Relaxed structures from a DFT study of interstitial C at the Si core of the basal 30° Shockley partial in SiC (P63mc)

They can include metastable forms and reference structures, such as a clean host or a free molecule. Learned potentials proposed many of the starting structures, and made any amorphous part.

The defect in the perfect supercell (C449Si448), relaxed in r2SCAN:
897
Lattice="18.6574 -20.1532 -1.5388 18.6574 20.1532 1.5388 0 0 12.3107" pbc="T T T"
C 18.879 -17.455 -1.253
Si 15.958 -15.073 0.019
Si 21.373 -15.068 0.034
C 15.976 -13.203 0.002
C 21.34 -13.199 0.021
Si 14.207 -12.584 -0.002
Si 19.536 -12.624 -0.018
Si 24.881 -12.593 0.008
C 14.209 -10.694 0
C 19.545 -10.713 -0.001
C 24.879 -10.698 0.005
Si 10.659 -10.077 0
Si 15.994 -10.084 -0.003
Si 21.32 -10.082 0.004
Si 26.655 -10.077 0.004
C 10.66 -8.188 0.001
C 15.992 -8.192 0
C 21.322 -8.19 0.003
C 26.654 -8.188 0.002
Si 7.108 -7.559 0.001
Si 12.438 -7.558 0.001
Si 17.769 -7.562 0.001
Si 23.098 -7.559 0.002
Si 28.43 -7.558 0
C 7.108 -5.664 0.002
C 12.438 -5.663 0.002
C 17.768 -5.665 0.002
C 23.098 -5.663 0.001
C 28.429 -5.664 -0.001
Si 5.332 -5.041 0.002
Si 10.662 -5.04 0.002
Si 15.992 -5.042 0.002
Si 21.321 -5.041 0.001
Si 26.651 -5.04 -0.001
Si 31.981 -5.043 -0.002
C 5.333 -3.152 0.003
C 10.662 -3.151 0.003
C 15.992 -3.152 0.002
C 21.321 -3.152 0
C 26.65 -3.151 -0.002
C 31.979 -3.154 -0.003
Si 3.557 -2.524 0.001
Si 8.887 -2.52 0.004
Si 14.216 -2.521 0.003
Si 19.544 -2.521 0.001
Si 24.873 -2.52 -0.001
Si 30.202 -2.521 -0.004
C 35.492 -0.67 -0.021
C 3.559 -0.627 0.004
C 8.888 -0.625 0.006
C 14.216 -0.626 0.003
C 19.544 -0.626 0.001
C 24.872 -0.626 -0.001
C 30.2 -0.626 -0.005
Si 5.339 0.001 0.008
Si 10.665 -0.002 0.005
Si 15.993 -0.003 0.002
Si 21.32 -0.002 0
C 17.704 -15.647 0.12
Si 17.742 -17.501 0.206
C 15.08 -15.735 1.545
C 20.439 -15.725 1.546
C 13.319 -13.223 1.537
Si 16.88 -12.589 1.54
C 11.546 -10.7 1.539
C 16.88 -10.697 1.542
C 22.216 -10.69 1.549
Si 13.324 -10.075 1.539
Si 18.661 -10.082 1.538
Si 23.991 -10.073 1.545
C 7.995 -8.189 1.54
C 13.325 -8.187 1.541
C 18.658 -8.191 1.54
C 23.99 -8.185 1.542
C 29.319 -8.189 1.539
Si 9.773 -7.558 1.54
Si 15.104 -7.56 1.539
Si 20.434 -7.559 1.541
Si 25.765 -7.556 1.54
C 9.773 -5.663 1.541
C 15.104 -5.665 1.54
C 20.434 -5.663 1.54
C 25.764 -5.662 1.538
C 31.093 -5.665 1.537
Si 7.997 -5.04 1.541
Si 13.327 -5.041 1.541
Si 18.657 -5.041 1.54
Si 23.986 -5.039 1.539
Si 29.316 -5.04 1.537
C 7.998 -3.151 1.543
C 13.327 -3.152 1.542
C 18.656 -3.152 1.54
C 23.986 -3.151 1.538
C 29.315 -3.151 1.536
Si 6.222 -2.52 1.543
Si 11.552 -2.521 1.542
Si 16.88 -2.522 1.541
Si 22.209 -2.521 1.539
Si 27.538 -2.52 1.537
Si 32.868 -2.521 1.534
C 0.889 -0.611 1.522
C 6.224 -0.624 1.547
C 11.552 -0.626 1.544
C 16.88 -0.626 1.541
C 22.208 -0.626 1.539
C 27.537 -0.625 1.536
C 32.873 -0.621 1.531
Si 2.685 -0.001 1.545
Si 8.002 0 1.546
Si 13.329 -0.002 1.542
Si 18.656 -0.003 1.54
Si 23.984 -0.002 1.537
Si 29.312 -0.001 1.534
Si 34.653 -0.002 1.529
C 8.008 1.889 1.55
C 13.33 1.886 1.543
C 18.657 1.886 1.54
C 23.983 1.887 1.537
C 29.311 1.888 1.534
C 34.679 1.898 1.52
Si 9.783 2.519 1.546
Si 15.106 2.517 1.541
Si 20.432 2.517 1.538
Si 25.759 2.519 1.536
Si 31.086 2.521 1.531
C 9.782 4.414 1.545
C 15.106 4.412 1.541
C 20.433 4.412 1.538
C 25.76 4.413 1.536
C 31.087 4.414 1.535
Si 8.007 5.039 1.548
Si 13.331 5.036 1.542
Si 18.657 5.036 1.539
Si 23.984 5.037 1.537
Si 29.311 5.039 1.535
C 8.002 6.928 1.546
C 13.329 6.925 1.542
C 18.657 6.925 1.539
C 23.985 6.925 1.538
C 29.313 6.927 1.537
Si 11.552 7.556 1.543
Si 16.881 7.555 1.54
Si 22.209 7.556 1.538
Si 27.538 7.557 1.538
C 16.88 9.45 1.539
C 11.551 9.451 1.541
C 22.21 9.451 1.539
C 27.539 9.452 1.539
Si 13.327 10.073 1.54
Si 18.657 10.072 1.538
Si 23.987 10.074 1.539
C 13.326 11.962 1.538
C 18.657 11.961 1.538
C 23.988 11.963 1.54
Si 15.102 12.591 1.537
Si 20.434 12.591 1.539
C 15.101 14.485 1.536
C 20.434 14.487 1.539
Si 18.656 15.106 1.536
C 18.653 17.001 1.531
Si 16.856 17.598 1.53
C 18.674 -18.272 1.598
Si 20.456 -17.621 1.565
Si 18.659 -15.068 1.583
C 18.666 -13.2 1.558
C 23.998 -13.22 1.552
Si 22.219 -12.579 1.554
C 2.763 1.876 1.614
Si 4.513 2.523 1.586
C 4.482 4.419 1.568
Si 17.77 -17.628 3.108
C 17.769 -15.734 3.103
Si 15.987 -15.111 3.079
Si 21.331 -15.109 3.091
C 15.99 -13.225 3.078
C 21.329 -13.221 3.089
Si 14.212 -12.594 3.076
Si 19.554 -12.58 3.088
Si 24.884 -12.591 3.087
C 14.213 -10.7 3.078
C 19.551 -10.691 3.085
C 24.881 -10.697 3.084
Si 10.659 -10.077 3.078
Si 15.992 -10.077 3.079
Si 21.326 -10.07 3.085
Si 26.656 -10.076 3.082
C 10.66 -8.188 3.079
C 15.991 -8.188 3.08
C 21.324 -8.183 3.082
C 26.654 -8.187 3.079
Si 7.107 -7.559 3.078
Si 12.438 -7.558 3.079
Si 17.769 -7.56 3.079
Si 23.1 -7.555 3.08
Si 28.43 -7.558 3.078
C 7.108 -5.664 3.08
C 12.438 -5.663 3.08
C 17.769 -5.664 3.079
C 23.099 -5.661 3.079
C 28.429 -5.663 3.076
Si 5.332 -5.041 3.08
Si 10.662 -5.04 3.08
Si 15.992 -5.042 3.079
Si 21.321 -5.04 3.079
Si 26.651 -5.039 3.077
Si 31.981 -5.041 3.075
C 5.333 -3.152 3.081
C 10.663 -3.151 3.081
C 15.992 -3.152 3.08
C 21.321 -3.151 3.078
C 26.65 -3.151 3.076
C 31.981 -3.151 3.073
Si 3.558 -2.522 3.083
Si 8.887 -2.52 3.082
Si 14.216 -2.521 3.08
Si 19.544 -2.521 3.079
Si 24.873 -2.52 3.077
Si 30.203 -2.52 3.074
C 3.56 -0.629 3.086
C 8.888 -0.625 3.085
C 14.216 -0.626 3.081
C 19.544 -0.626 3.079
C 24.872 -0.625 3.076
C 30.203 -0.625 3.072
C 35.538 -0.626 3.067
Si -0.003 0 3.074
Si 5.343 -0.003 3.091
Si 10.666 -0.002 3.083
Si 15.993 -0.003 3.08
Si 21.32 -0.002 3.078
Si 26.648 -0.001 3.074
Si 31.979 -0.001 3.07
C 5.373 1.885 3.114
C 10.669 1.887 3.085
C 15.993 1.886 3.08
C 21.32 1.886 3.077
C 26.646 1.887 3.074
C 31.98 1.887 3.066
Si 7.136 2.521 3.099
Si 12.444 2.518 3.082
Si 17.769 2.517 3.079
Si 23.095 2.518 3.076
Si 28.422 2.519 3.071
Si 33.751 2.526 3.069
C 7.129 4.416 3.093
C 12.444 4.413 3.082
C 17.77 4.412 3.078
C 23.096 4.413 3.076
C 28.422 4.414 3.073
Si 5.356 5.045 3.099
Si 10.669 5.037 3.084
Si 15.994 5.036 3.079
Si 21.32 5.036 3.077
Si 26.647 5.038 3.075
Si 31.968 5.042 3.079
C 10.666 6.926 3.082
C 15.993 6.925 3.079
C 21.321 6.925 3.077
C 26.649 6.926 3.076
Si 8.889 7.558 3.084
Si 14.217 7.556 3.08
Si 19.545 7.555 3.078
Si 24.873 7.557 3.077
Si 30.202 7.559 3.077
C 8.887 9.453 3.082
C 14.216 9.45 3.079
C 19.545 9.45 3.077
C 24.874 9.451 3.078
Si 10.662 10.075 3.08
Si 15.992 10.073 3.078
Si 21.322 10.074 3.077
Si 26.651 10.075 3.078
C 15.991 11.962 3.077
C 21.322 11.963 3.078
Si 12.437 12.593 3.077
Si 17.768 12.591 3.076
Si 23.099 12.594 3.078
C 17.767 14.486 3.075
C 23.1 14.489 3.079
Si 15.987 15.103 3.077
Si 21.323 15.111 3.078
C 15.985 16.989 3.077
C 21.324 17.002 3.079
Si 19.549 17.628 3.076
C 18.664 -18.272 4.612
Si 20.441 -17.631 4.634
C 15.092 -15.738 4.611
C 20.437 -15.737 4.629
Si 18.658 -15.107 4.628
C 13.321 -13.226 4.614
C 18.661 -13.22 4.623
C 23.995 -13.224 4.625
Si 16.881 -12.594 4.618
Si 22.216 -12.592 4.626
C 11.547 -10.701 4.616
C 16.881 -10.7 4.618
C 22.215 -10.697 4.622
Si 13.326 -10.078 4.617
Si 18.659 -10.075 4.622
Si 23.991 -10.075 4.622
C 7.995 -8.189 4.617
C 13.326 -8.189 4.618
C 18.657 -8.187 4.62
C 23.989 -8.186 4.619
C 29.319 -8.189 4.617
Si 9.773 -7.558 4.618
Si 15.104 -7.559 4.619
Si 20.433 -7.555 4.62
Si 25.765 -7.557 4.618
C 9.773 -5.664 4.619
C 15.103 -5.664 4.619
C 20.433 -5.662 4.618
C 25.764 -5.663 4.616
C 31.093 -5.664 4.613
Si 7.997 -5.041 4.619
Si 13.327 -5.041 4.619
Si 18.656 -5.041 4.618
Si 23.986 -5.039 4.617
Si 29.316 -5.04 4.614
C 7.998 -3.152 4.621
C 13.328 -3.152 4.619
C 18.656 -3.152 4.618
C 23.985 -3.151 4.616
C 29.315 -3.151 4.612
Si 6.223 -2.522 4.622
Si 11.552 -2.521 4.62
Si 16.88 -2.521 4.619
Si 22.208 -2.521 4.617
Si 27.537 -2.52 4.614
Si 32.869 -2.52 4.611
C 0.893 -0.629 4.606
C 6.226 -0.628 4.627
C 11.553 -0.626 4.622
C 16.88 -0.626 4.619
C 22.207 -0.626 4.616
C 27.536 -0.625 4.613
C 32.869 -0.624 4.608
Si 2.671 0.001 4.623
Si 8.004 -0.002 4.626
Si 13.329 -0.003 4.62
Si 18.656 -0.003 4.618
Si 23.983 -0.002 4.615
Si 29.312 -0.001 4.61
Si 34.646 0.001 4.607
C 2.679 1.891 4.64
C 8.014 1.886 4.634
C 13.331 1.886 4.621
C 18.657 1.886 4.617
C 23.982 1.887 4.614
C 29.31 1.887 4.608
C 34.647 1.892 4.606
Si 4.459 2.522 4.637
Si 9.786 2.519 4.628
Si 15.107 2.517 4.619
Si 20.432 2.517 4.616
Si 25.756 2.519 4.612
Si 31.085 2.521 4.606
C 4.452 4.417 4.629
C 9.784 4.413 4.625
C 15.107 4.412 4.619
C 20.433 4.412 4.616
C 25.758 4.413 4.613
C 31.081 4.414 4.614
Si 8.01 5.04 4.628
Si 13.331 5.036 4.62
Si 18.657 5.036 4.617
Si 23.983 5.037 4.614
Si 29.307 5.039 4.614
C 8.004 6.928 4.625
C 13.33 6.925 4.619
C 18.657 6.925 4.617
C 23.985 6.926 4.615
C 29.312 6.927 4.615
Si 11.553 7.557 4.62
Si 16.881 7.555 4.617
Si 22.209 7.556 4.616
Si 27.537 7.558 4.615
C 16.881 9.45 4.617
C 11.551 9.451 4.619
C 22.21 9.451 4.616
C 27.539 9.452 4.617
Si 13.327 10.074 4.618
Si 18.657 10.073 4.616
Si 23.986 10.075 4.616
C 13.326 11.962 4.616
C 18.657 11.962 4.615
C 23.987 11.964 4.617
Si 15.102 12.591 4.616
Si 20.434 12.593 4.616
C 15.1 14.485 4.615
C 20.434 14.489 4.616
Si 18.657 15.11 4.613
C 18.657 17.002 4.611
Si 16.878 17.63 4.61
Si 17.76 -17.63 6.111
C 17.763 -15.739 6.148
C 31.98 -3.152 6.149
C 30.2 -0.626 6.149
C 35.536 -0.626 6.145
Si 31.975 -0.001 6.146
C 26.642 1.887 6.149
C 31.97 1.888 6.143
Si 28.415 2.519 6.145
Si 33.745 2.522 6.139
C 15.99 17.001 6.149
Si 15.982 -15.114 6.15
Si 21.325 -15.111 6.168
C 15.988 -13.227 6.154
C 21.327 -13.223 6.163
Si 14.212 -12.596 6.154
Si 19.547 -12.594 6.165
Si 24.883 -12.592 6.162
C 14.213 -10.701 6.155
C 19.548 -10.7 6.16
C 24.881 -10.698 6.16
Si 10.659 -10.077 6.155
Si 15.992 -10.079 6.158
Si 21.324 -10.074 6.159
Si 26.656 -10.076 6.159
C 10.66 -8.189 6.156
C 15.991 -8.19 6.158
C 21.322 -8.186 6.158
C 26.654 -8.188 6.157
Si 7.107 -7.559 6.156
Si 12.438 -7.559 6.157
Si 17.769 -7.56 6.16
Si 23.099 -7.557 6.158
Si 28.43 -7.558 6.155
C 7.108 -5.664 6.157
C 12.438 -5.664 6.157
C 17.768 -5.664 6.158
C 23.099 -5.662 6.156
C 28.428 -5.664 6.153
Si 5.332 -5.041 6.157
Si 10.662 -5.041 6.158
Si 15.992 -5.041 6.158
Si 21.321 -5.04 6.157
Si 26.651 -5.04 6.154
Si 31.981 -5.041 6.151
C 5.332 -3.152 6.159
C 10.663 -3.152 6.159
C 15.992 -3.152 6.158
C 21.321 -3.151 6.156
C 26.649 -3.151 6.153
Si 3.556 -2.521 6.158
Si 8.888 -2.521 6.16
Si 14.216 -2.521 6.158
Si 19.544 -2.521 6.157
Si 24.872 -2.52 6.154
Si 30.202 -2.521 6.151
C 3.558 -0.625 6.162
C 8.89 -0.627 6.163
C 14.217 -0.626 6.159
C 19.544 -0.626 6.156
C 24.871 -0.626 6.153
Si 5.336 -0.001 6.164
Si 10.667 -0.002 6.162
Si 15.993 -0.003 6.158
Si 21.32 -0.002 6.155
Si 26.645 -0.002 6.151
C 5.34 1.888 6.173
C 10.671 1.886 6.164
C 15.994 1.886 6.158
C 21.32 1.886 6.155
Si 7.118 2.52 6.168
Si 12.445 2.518 6.161
Si 17.77 2.517 6.157
Si 23.095 2.518 6.154
C 7.116 4.415 6.164
C 12.446 4.413 6.16
C 17.77 4.412 6.156
C 23.096 4.413 6.154
C 28.418 4.414 6.15
Si 5.338 5.041 6.167
Si 10.671 5.038 6.162
Si 15.994 5.036 6.157
Si 21.321 5.036 6.155
Si 26.644 5.038 6.152
Si 31.973 5.04 6.15
C 10.667 6.926 6.16
C 15.993 6.924 6.157
C 21.321 6.925 6.155
C 26.648 6.926 6.154
Si 8.891 7.559 6.162
Si 14.217 7.556 6.158
Si 19.545 7.555 6.155
Si 24.872 7.557 6.154
Si 30.202 7.558 6.154
C 19.545 9.45 6.155
C 8.888 9.453 6.159
C 14.216 9.45 6.156
C 24.874 9.452 6.155
Si 10.663 10.076 6.158
Si 15.992 10.073 6.155
Si 21.322 10.074 6.155
Si 26.651 10.075 6.155
C 15.992 11.961 6.154
C 21.322 11.963 6.155
Si 12.437 12.594 6.154
Si 17.768 12.592 6.153
Si 23.099 12.594 6.156
C 17.767 14.488 6.151
C 23.1 14.489 6.157
Si 15.99 15.111 6.152
Si 21.323 15.111 6.156
C 21.324 17 6.157
Si 19.548 17.63 6.151
C 18.654 -18.285 7.614
Si 20.426 -17.62 7.717
C 15.072 -15.739 7.677
C 20.433 -15.729 7.713
Si 18.644 -15.112 7.693
C 13.318 -13.225 7.692
C 18.655 -13.23 7.697
C 23.996 -13.222 7.698
Si 16.879 -12.599 7.697
Si 22.217 -12.582 7.696
C 11.546 -10.7 7.694
C 16.88 -10.704 7.695
C 22.216 -10.692 7.695
Si 13.326 -10.078 7.695
Si 18.659 -10.085 7.702
Si 23.991 -10.074 7.698
C 7.995 -8.189 7.695
C 13.325 -8.19 7.695
C 18.657 -8.192 7.698
C 23.989 -8.186 7.697
C 29.318 -8.19 7.694
Si 9.772 -7.558 7.695
Si 15.104 -7.561 7.697
Si 20.433 -7.56 7.698
Si 25.765 -7.557 7.696
C 9.773 -5.664 7.696
C 15.103 -5.665 7.697
C 20.433 -5.664 7.696
C 25.764 -5.662 7.694
C 31.093 -5.666 7.69
Si 7.997 -5.04 7.696
Si 13.328 -5.041 7.696
Si 18.656 -5.042 7.697
Si 23.986 -5.04 7.695
Si 29.315 -5.041 7.691
C 7.998 -3.152 7.698
C 13.328 -3.152 7.697
C 18.657 -3.152 7.696
C 23.985 -3.151 7.694
C 29.313 -3.153 7.689
Si 6.222 -2.521 7.698
Si 11.552 -2.521 7.698
Si 16.88 -2.522 7.696
Si 22.209 -2.521 7.695
Si 27.536 -2.521 7.691
Si 32.866 -2.522 7.687
C 0.892 -0.638 7.676
C 6.223 -0.626 7.702
C 11.553 -0.627 7.7
C 16.88 -0.626 7.697
C 22.208 -0.626 7.694
C 27.532 -0.627 7.689
C 32.863 -0.627 7.685
Si 2.667 -0.001 7.7
Si 8.001 -0.002 7.701
Si 13.33 -0.003 7.698
Si 18.657 -0.003 7.695
Si 23.983 -0.002 7.693
Si 29.306 -0.002 7.686
Si 34.639 -0.001 7.68
C 2.667 1.889 7.719
C 8.004 1.886 7.704
C 13.332 1.886 7.699
C 18.657 1.886 7.695
C 23.983 1.887 7.692
C 29.295 1.886 7.681
C 34.633 1.889 7.673
Si 4.447 2.521 7.708
Si 9.781 2.519 7.701
Si 15.107 2.517 7.697
Si 20.433 2.517 7.694
Si 25.758 2.518 7.69
Si 31.063 2.52 7.673
C 4.447 4.415 7.705
C 9.782 4.413 7.699
C 15.107 4.412 7.697
C 20.433 4.412 7.694
C 25.759 4.413 7.692
C 31.077 4.414 7.684
Si 8.007 5.039 7.7
Si 13.332 5.036 7.698
Si 18.657 5.036 7.695
Si 23.983 5.037 7.693
Si 29.305 5.039 7.688
C 8.003 6.928 7.699
C 13.33 6.925 7.697
C 18.657 6.924 7.694
C 23.985 6.925 7.693
C 29.312 6.927 7.692
Si 11.554 7.557 7.698
Si 16.881 7.555 7.695
Si 22.209 7.556 7.694
Si 27.537 7.558 7.692
C 16.881 9.45 7.694
C 11.552 9.451 7.697
C 22.21 9.451 7.694
C 27.539 9.452 7.694
Si 13.327 10.074 7.695
Si 18.657 10.073 7.693
Si 23.986 10.075 7.694
C 13.326 11.963 7.693
C 18.657 11.961 7.692
C 23.987 11.963 7.694
Si 15.102 12.592 7.692
Si 20.434 12.592 7.694
C 15.101 14.488 7.69
C 20.433 14.488 7.694
Si 18.656 15.109 7.69
C 18.655 16.998 7.687
Si 16.878 17.631 7.687
Si 18.659 20.147 7.683
Si 17.592 -17.651 9
C 17.71 -15.782 9.165
Si 15.972 -15.109 9.216
Si 21.365 -15.073 9.227
C 15.985 -13.228 9.23
C 21.337 -13.202 9.228
Si 14.213 -12.595 9.233
Si 24.881 -12.593 9.239
C 14.212 -10.701 9.234
C 19.545 -10.715 9.239
C 24.879 -10.699 9.237
Si 10.659 -10.077 9.233
Si 15.995 -10.086 9.238
Si 21.319 -10.083 9.237
Si 26.655 -10.077 9.236
C 10.66 -8.189 9.234
C 15.992 -8.194 9.236
C 21.322 -8.191 9.236
C 26.654 -8.188 9.235
Si 7.107 -7.559 9.234
Si 12.438 -7.558 9.234
Si 17.769 -7.562 9.236
Si 23.098 -7.559 9.235
Si 28.43 -7.559 9.233
C 7.108 -5.664 9.235
C 12.438 -5.664 9.235
C 17.768 -5.666 9.235
C 23.098 -5.664 9.234
C 28.429 -5.664 9.231
Si 5.332 -5.041 9.235
Si 10.662 -5.04 9.235
Si 15.992 -5.042 9.235
Si 21.321 -5.041 9.235
Si 26.651 -5.04 9.232
Si 31.979 -5.044 9.228
C 5.332 -3.151 9.236
C 10.663 -3.152 9.236
C 15.992 -3.153 9.235
C 21.321 -3.152 9.234
C 26.65 -3.151 9.231
C 31.976 -3.156 9.224
Si 3.557 -2.521 9.235
Si 8.887 -2.521 9.237
Si 14.216 -2.522 9.236
Si 19.544 -2.521 9.234
Si 24.873 -2.521 9.232
Si 30.198 -2.523 9.227
C 3.556 -0.623 9.241
C 8.888 -0.626 9.239
C 14.217 -0.627 9.237
C 19.544 -0.626 9.234
C 24.871 -0.626 9.232
C 30.191 -0.63 9.224
C 35.529 -0.631 9.22
Si 5.336 -0.002 9.24
Si 10.666 -0.002 9.238
Si 15.993 -0.003 9.236
Si 21.32 -0.002 9.233
Si 26.647 -0.002 9.23
Si 31.962 -0.005 9.218
C 5.338 1.886 9.244
C 10.668 1.887 9.239
C 15.994 1.886 9.236
C 21.32 1.886 9.233
C 26.645 1.887 9.229
C 31.932 1.883 9.204
Si 7.117 2.52 9.241
Si 12.444 2.518 9.237
Si 17.77 2.517 9.234
Si 23.096 2.518 9.232
Si 28.419 2.519 9.227
Si 33.685 2.523 9.184
C 7.122 4.415 9.237
C 12.444 4.412 9.236
C 17.77 4.412 9.234
C 23.096 4.413 9.232
C 28.422 4.413 9.229
Si 5.348 5.042 9.236
Si 10.668 5.037 9.238
Si 15.994 5.036 9.235
Si 21.321 5.036 9.232
Si 26.647 5.037 9.23
Si 31.964 5.042 9.222
C 10.666 6.926 9.237
C 15.993 6.924 9.234
C 21.321 6.925 9.233
C 26.649 6.926 9.231
Si 8.889 7.558 9.238
Si 14.217 7.555 9.235
Si 19.545 7.555 9.233
Si 24.873 7.556 9.232
Si 30.201 7.559 9.231
C 14.216 9.45 9.234
C 19.545 9.45 9.232
C 8.887 9.453 9.237
C 24.874 9.451 9.232
Si 10.662 10.075 9.235
Si 15.992 10.072 9.233
Si 21.322 10.073 9.232
Si 26.651 10.075 9.233
C 15.991 11.96 9.231
C 21.322 11.962 9.232
Si 12.437 12.593 9.232
Si 17.767 12.59 9.23
Si 23.1 12.593 9.233
C 17.765 14.483 9.227
C 23.1 14.488 9.235
Si 15.989 15.109 9.227
Si 21.324 15.11 9.233
C 15.987 16.999 9.225
C 21.324 16.999 9.234
Si 19.547 17.624 9.223
Si 19.534 -12.627 9.26
C 18.397 -18.534 10.376
C 0.903 -0.672 10.724
Si 34.611 -0.018 10.746
C 34.524 1.868 10.704
Si 18.653 20.134 10.74
C 15.1 -15.73 10.772
C 20.587 -15.648 10.788
Si 18.67 -15.425 10.786
C 18.659 -13.314 10.773
C 13.32 -13.225 10.77
C 23.995 -13.224 10.779
Si 16.907 -12.629 10.771
Si 22.217 -12.588 10.778
C 11.546 -10.7 10.771
C 16.884 -10.716 10.772
C 22.215 -10.696 10.776
Si 13.324 -10.076 10.771
Si 18.658 -10.088 10.774
Si 23.989 -10.075 10.776
C 7.995 -8.189 10.773
C 13.325 -8.188 10.772
C 18.657 -8.193 10.774
C 23.989 -8.187 10.774
C 29.319 -8.19 10.772
Si 9.773 -7.558 10.773
Si 15.104 -7.561 10.773
Si 20.433 -7.561 10.774
Si 25.764 -7.557 10.773
C 9.773 -5.663 10.774
C 15.103 -5.665 10.774
C 20.433 -5.665 10.773
C 25.764 -5.663 10.772
C 31.094 -5.665 10.769
Si 7.997 -5.04 10.774
Si 13.327 -5.041 10.774
Si 18.657 -5.042 10.774
Si 23.986 -5.04 10.772
Si 29.316 -5.041 10.77
C 7.997 -3.151 10.776
C 13.327 -3.152 10.775
C 18.657 -3.152 10.773
C 23.986 -3.151 10.771
C 29.315 -3.152 10.769
Si 6.222 -2.52 10.776
Si 11.552 -2.521 10.775
Si 16.88 -2.522 10.774
Si 22.209 -2.521 10.772
Si 27.537 -2.521 10.77
Si 32.858 -2.53 10.763
C 6.223 -0.625 10.779
C 11.552 -0.626 10.777
C 16.881 -0.627 10.774
C 22.208 -0.626 10.772
C 27.535 -0.626 10.769
C 32.846 -0.639 10.757
Si 2.668 -0.002 10.783
Si 8.002 -0.001 10.778
Si 13.329 -0.003 10.776
Si 18.657 -0.003 10.773
Si 23.984 -0.002 10.771
Si 29.31 -0.002 10.767
C 2.66 1.895 10.813
C 8.005 1.888 10.779
C 13.331 1.886 10.776
C 18.657 1.886 10.773
C 23.983 1.887 10.77
C 29.307 1.886 10.767
Si 4.46 2.525 10.78
Si 9.781 2.519 10.777
Si 15.106 2.517 10.774
Si 20.433 2.517 10.772
Si 25.759 2.518 10.769
Si 31.081 2.52 10.762
C 4.471 4.418 10.77
C 9.781 4.413 10.777
C 15.106 4.412 10.774
C 20.433 4.412 10.771
C 25.76 4.413 10.769
C 31.086 4.414 10.767
Si 8.006 5.039 10.778
Si 13.331 5.036 10.775
Si 18.657 5.036 10.772
Si 23.984 5.037 10.77
Si 29.311 5.038 10.768
C 8.001 6.927 10.777
C 13.329 6.925 10.774
C 18.657 6.925 10.772
C 23.985 6.925 10.771
C 29.313 6.926 10.77
Si 11.553 7.556 10.776
Si 16.881 7.555 10.773
Si 22.209 7.556 10.771
Si 27.537 7.557 10.77
C 16.88 9.45 10.772
C 11.551 9.451 10.774
C 22.21 9.45 10.771
C 27.539 9.452 10.771
Si 13.327 10.073 10.773
Si 18.657 10.072 10.771
Si 23.987 10.074 10.771
C 13.325 11.962 10.771
C 18.657 11.961 10.77
C 23.988 11.962 10.772
Si 15.102 12.59 10.769
Si 20.434 12.591 10.771
C 15.1 14.483 10.765
C 20.434 14.485 10.771
Si 18.654 15.101 10.765
C 18.652 16.987 10.758
Si 16.875 17.623 10.763
Si 20.687 -17.508 10.889
Si 26.648 -0.001 12.308
Si 31.976 -0.002 12.303
C 5.348 1.892 12.325
C 10.668 1.887 12.316
C 15.993 1.886 12.313
C 21.32 1.886 12.31
C 26.646 1.887 12.308
C 31.977 1.888 12.305
Si 7.124 2.522 12.319
Si 12.444 2.518 12.315
Si 17.769 2.517 12.312
Si 23.096 2.518 12.309
Si 28.422 2.519 12.306
Si 33.75 2.533 12.293
C 7.122 4.415 12.319
C 12.444 4.413 12.314
C 17.77 4.412 12.311
C 23.096 4.413 12.309
C 28.423 4.413 12.307
Si 5.346 5.041 12.322
Si 10.668 5.037 12.316
Si 15.994 5.036 12.312
Si 21.321 5.036 12.31
Si 26.648 5.037 12.308
Si 31.977 5.041 12.307
C 10.665 6.926 12.315
C 15.993 6.925 12.312
C 21.321 6.925 12.31
C 26.649 6.926 12.309
Si 8.888 7.558 12.316
Si 14.216 7.555 12.313
Si 19.545 7.555 12.311
Si 24.873 7.556 12.31
Si 30.202 7.558 12.309
C 19.545 9.45 12.31
C 8.886 9.452 12.314
C 14.215 9.45 12.312
C 24.874 9.451 12.31
Si 10.662 10.075 12.313
Si 15.992 10.072 12.311
Si 21.322 10.073 12.31
Si 26.651 10.075 12.31
C 15.991 11.961 12.309
C 21.323 11.962 12.31
Si 12.437 12.593 12.31
Si 17.768 12.59 12.309
Si 23.101 12.591 12.311
C 17.767 14.485 12.307
C 23.102 14.485 12.312
Si 15.986 15.101 12.303
Si 21.327 15.103 12.31
C 15.98 16.987 12.297
C 21.33 16.989 12.311
Si 19.554 17.597 12.287
Si 18.63 19.986 13.791
